Relaxed surfaces of InPd3 (I4/mmm)

Miller indices refer to the conventional cell with roughly a = 4.1 Å, c = 15.3 Å. A slab's termination, or an adsorbate's site, needn't be the most stable one. Unless it was free, the lattice is the bulk crystal's, which may come from another functional.

A (114) slab (8 In and 24 Pd atoms), relaxed in RPBE:
32
Lattice="5.8847 0 0 2.9423 9.7886 0 0 0 21.4152" pbc="T T F"
Pd 1.474 2.173 7.195
Pd 4.411 2.173 7.195
In 2.942 4.623 7.155
Pd 2.942 9.542 7.23
In 5.885 9.507 7.173
Pd 5.885 4.63 7.257
Pd 4.407 7.076 7.251
Pd 7.363 7.076 7.251
Pd 1.464 0.445 9.533
Pd 4.421 0.445 9.533
Pd 2.942 2.891 9.507
In 5.885 2.894 9.517
Pd 5.885 7.798 9.547
Pd 4.398 5.344 9.561
Pd 7.371 5.344 9.561
In 2.942 7.8 9.559
In 2.942 1.164 11.856
Pd 5.885 1.166 11.868
Pd 1.487 3.62 11.854
Pd 4.398 3.62 11.854
Pd 2.942 6.073 11.909
In 5.885 6.07 11.898
Pd 4.421 8.519 11.882
Pd 7.349 8.519 11.882
Pd 1.478 1.888 14.164
Pd 4.407 1.888 14.164
Pd 5.885 4.334 14.158
Pd 4.411 6.791 14.22
Pd 7.359 6.791 14.22
In 2.942 9.246 14.242
Pd 5.885 9.21 14.185
In 2.942 4.341 14.26

A (114) slab with H added as an adsorbate (1 H, 8 In and 24 Pd atoms), relaxed in RPBE with the first 16 atoms held:
33
Lattice="5.8847 0 0 2.9423 9.7886 0 0 0 21.4152" pbc="T T F"
Pd 1.474 2.173 5.945
Pd 4.411 2.173 5.945
In 2.942 4.623 5.905
In 5.885 9.507 5.923
Pd 5.885 4.63 6.007
Pd 4.407 7.076 6.001
Pd 7.363 7.076 6.001
Pd 2.942 9.542 5.98
Pd 1.464 0.445 8.283
Pd 4.421 0.445 8.283
Pd 2.942 2.891 8.257
In 5.885 2.894 8.267
Pd 4.398 5.344 8.311
Pd 7.371 5.344 8.311
In 2.942 7.8 8.309
Pd 5.885 7.798 8.297
In 2.943 1.146 10.608
Pd 5.885 1.154 10.624
Pd 1.485 3.595 10.612
Pd 4.401 3.596 10.613
In 5.885 6.05 10.647
Pd 4.421 8.501 10.633
Pd 7.35 8.501 10.634
Pd 2.942 6.053 10.666
Pd 5.889 4.291 12.91
Pd 1.487 1.841 12.964
Pd 4.4 1.845 12.964
In 2.942 4.296 13.022
Pd 4.411 6.745 12.968
Pd 7.363 6.747 12.97
In 2.945 9.209 12.994
Pd 5.888 9.167 12.995
H 2.945 1.036 13.772

A (114) slab with H added as an adsorbate (1 H, 8 In and 24 Pd atoms), relaxed in RPBE with the first 16 atoms held:
33
Lattice="5.8847 0 0 2.9423 9.7886 0 0 0 21.4152" pbc="T T F"
Pd 1.474 2.173 5.945
Pd 4.411 2.173 5.945
In 2.942 4.623 5.905
In 5.885 9.507 5.923
Pd 5.885 4.63 6.007
Pd 4.407 7.076 6.001
Pd 7.363 7.076 6.001
Pd 2.942 9.542 5.98
Pd 1.464 0.445 8.283
Pd 4.421 0.445 8.283
Pd 2.942 2.891 8.257
In 5.885 2.894 8.267
Pd 4.398 5.344 8.311
Pd 7.371 5.344 8.311
In 2.942 7.8 8.309
Pd 5.885 7.798 8.297
In 2.943 1.167 10.601
Pd 5.884 1.166 10.617
Pd 1.488 3.624 10.604
Pd 4.398 3.626 10.606
Pd 4.419 8.523 10.641
Pd 7.35 8.522 10.642
Pd 2.943 6.078 10.673
In 5.887 6.068 10.651
Pd 1.477 1.9 12.905
Pd 4.41 1.904 12.905
Pd 5.889 4.346 12.913
In 2.943 4.351 13.011
Pd 4.41 6.808 13.005
Pd 7.37 6.808 13.007
Pd 5.891 9.244 13
In 2.944 9.263 13.005
H 5.888 7.56 13.761
